Relaxed surfaces of OsP4 (P-1)

Miller indices refer to the conventional cell with roughly a = 4.7 Å, b = 7.2 Å, c = 7.6 Å, alpha = 111.2°, beta = 90.4°, gamma = 100.5°. A slab's termination, or an adsorbate's site, needn't be the most stable one. Unless it was free, the lattice is the bulk crystal's, which may come from another functional.

A (111) slab (9 Os and 36 P atoms), relaxed in r2SCAN:
45
Lattice="8.9512 0 0 -1.0229 9.2309 0 0 0 21.2851" pbc="T T F"
P 6.88 3.841 7.142
P 2.958 7.877 7.103
P 0.364 6.099 7.309
P 0.777 0.21 7.429
P 6.015 6.957 7.645
Os 3.987 5.908 7.945
P 1.902 4.704 8.043
Os 6.447 9.192 7.964
P 5.126 0.195 8.14
Os 1.465 2.29 8.094
P 8.014 2.273 8.148
P 3.811 2.065 8.218
P 4.943 3.865 8.254
P 1.115 7.942 8.326
P 7.536 5.53 8.458
P 1.469 1.318 10.112
P 7.214 2.799 10.141
P 4.214 6.302 10.084
P 6.736 8.763 10.094
P 1.229 4.646 10.201
P 4.459 0.266 10.277
Os 4.827 2.679 10.486
Os 1.362 8.449 10.643
Os 7.871 4.988 10.8
P -0.712 7.401 11.008
P 2.518 3.021 11.085
P 5.484 4.868 11.144
P 8.484 1.365 11.201
P 2.278 6.349 11.173
P 4.939 8.135 11.191
P 5.162 2.138 12.828
P 7.755 3.802 13.031
P 1.609 8.956 12.959
P 4.684 5.394 13.137
P -0.064 5.603 13.067
P 7.572 7.472 13.145
P 1.845 2.963 13.242
Os 2.282 5.377 13.191
Os 8.711 1.759 13.341
Os 5.228 7.706 13.321
P 6.683 0.71 13.64
P 2.97 7.457 13.856
P 3.382 1.569 13.976
P 5.818 3.826 14.143
P -0.234 9.021 14.182

A (111) slab with H added as an adsorbate (1 H, 9 Os and 36 P atoms), relaxed in r2SCAN with the first 24 atoms held:
46
Lattice="8.9512 0 0 -1.0229 9.2309 0 0 0 21.2851" pbc="T T F"
P 6.88 3.841 5.892
P 2.958 7.877 5.853
P 0.364 6.099 6.059
P 0.777 0.21 6.179
P 6.015 6.957 6.395
Os 3.987 5.908 6.695
Os 6.447 9.192 6.714
Os 1.465 2.29 6.844
P 1.902 4.704 6.793
P 5.126 0.195 6.89
P 8.014 2.273 6.898
P 3.811 2.065 6.968
P 4.943 3.865 7.004
P 1.115 7.942 7.076
P 7.536 5.53 7.208
P 4.214 6.302 8.834
P 6.736 8.763 8.844
P 1.469 1.318 8.862
P 7.214 2.799 8.891
P 4.459 0.266 9.027
P 1.229 4.646 8.951
Os 4.827 2.679 9.236
Os 1.362 8.449 9.393
Os 7.871 4.988 9.55
P -0.708 7.398 9.747
P 2.521 3.009 9.816
P 5.48 4.872 9.903
P 2.28 6.34 9.932
P 4.934 8.135 9.941
P 8.484 1.37 9.957
P 5.167 2.14 11.58
P 1.586 8.994 11.688
P 7.752 3.814 11.777
P -0.055 5.611 11.842
P 4.677 5.411 11.91
P 7.581 7.476 11.878
P 1.846 2.98 11.955
Os 2.284 5.392 11.967
Os 8.711 1.776 12.091
Os 5.236 7.714 12.072
P 6.675 0.714 12.417
P 2.941 7.532 12.619
P 3.374 1.595 12.717
P 5.818 3.831 12.893
P -0.24 9.034 12.93
H 2.694 7.827 13.988

A (111) slab with H added as an adsorbate (1 H, 9 Os and 36 P atoms), relaxed in r2SCAN with the first 24 atoms held:
46
Lattice="8.9512 0 0 -1.0229 9.2309 0 0 0 21.2851" pbc="T T F"
P 6.88 3.841 5.892
P 2.958 7.877 5.853
P 0.364 6.099 6.059
P 0.777 0.21 6.179
P 6.015 6.957 6.395
Os 3.987 5.908 6.695
Os 6.447 9.192 6.714
Os 1.465 2.29 6.844
P 1.902 4.704 6.793
P 5.126 0.195 6.89
P 8.014 2.273 6.898
P 3.811 2.065 6.968
P 4.943 3.865 7.004
P 1.115 7.942 7.076
P 7.536 5.53 7.208
P 4.214 6.302 8.834
P 6.736 8.763 8.844
P 1.469 1.318 8.862
P 7.214 2.799 8.891
P 4.459 0.266 9.027
P 1.229 4.646 8.951
Os 4.827 2.679 9.236
Os 1.362 8.449 9.393
Os 7.871 4.988 9.55
P -0.717 7.401 9.749
P 2.519 3.03 9.85
P 5.483 4.868 9.895
P 2.274 6.352 9.909
P 4.931 8.129 9.933
P 8.483 1.359 9.955
P 5.166 2.123 11.579
P 1.593 8.96 11.708
P 7.754 3.794 11.79
P -0.065 5.596 11.821
Os 2.291 5.37 11.933
P 4.688 5.38 11.894
P 7.595 7.473 11.884
P 1.843 2.957 12.036
Os 8.705 1.752 12.102
Os 5.251 7.671 12.232
P 6.703 0.705 12.434
P 2.974 7.428 12.557
P 3.391 1.554 12.739
P 5.819 3.812 12.903
P -0.238 9.006 12.951
H 5.711 7.229 13.755

A (111) slab with H added as an adsorbate (1 H, 9 Os and 36 P atoms), relaxed in HSE06+D4 with the first 24 atoms held:
46
Lattice="8.9512 0 0 -1.0229 9.2309 0 0 0 21.2851" pbc="T T F"
P 6.88 3.841 5.892
P 2.958 7.877 5.853
P 0.364 6.099 6.059
P 0.777 0.21 6.179
P 6.015 6.957 6.395
Os 3.987 5.908 6.695
Os 6.447 9.192 6.714
Os 1.465 2.29 6.844
P 1.902 4.704 6.793
P 5.126 0.195 6.89
P 8.014 2.273 6.898
P 3.811 2.065 6.968
P 4.943 3.865 7.004
P 1.115 7.942 7.076
P 7.536 5.53 7.208
P 4.214 6.302 8.834
P 6.736 8.763 8.844
P 1.469 1.318 8.862
P 7.214 2.799 8.891
P 4.459 0.266 9.027
P 1.229 4.646 8.951
Os 4.827 2.679 9.236
Os 1.362 8.449 9.393
Os 7.871 4.988 9.55
P -0.706 7.398 9.715
P 2.525 3.01 9.812
P 8.484 1.364 9.929
P 5.48 4.867 9.88
P 2.278 6.34 9.91
P 4.933 8.13 9.91
P 5.167 2.133 11.532
P 1.584 8.984 11.648
P 7.743 3.805 11.719
P -0.07 5.604 11.773
P 7.582 7.469 11.822
P 1.842 2.962 11.914
Os 2.284 5.378 11.926
P 4.671 5.406 11.859
Os 8.711 1.771 12.048
Os 5.237 7.701 12.024
P 6.672 0.706 12.338
P 2.942 7.518 12.549
P 3.375 1.58 12.659
P 5.816 3.823 12.829
P -0.244 9.024 12.868
H 2.702 7.799 13.921
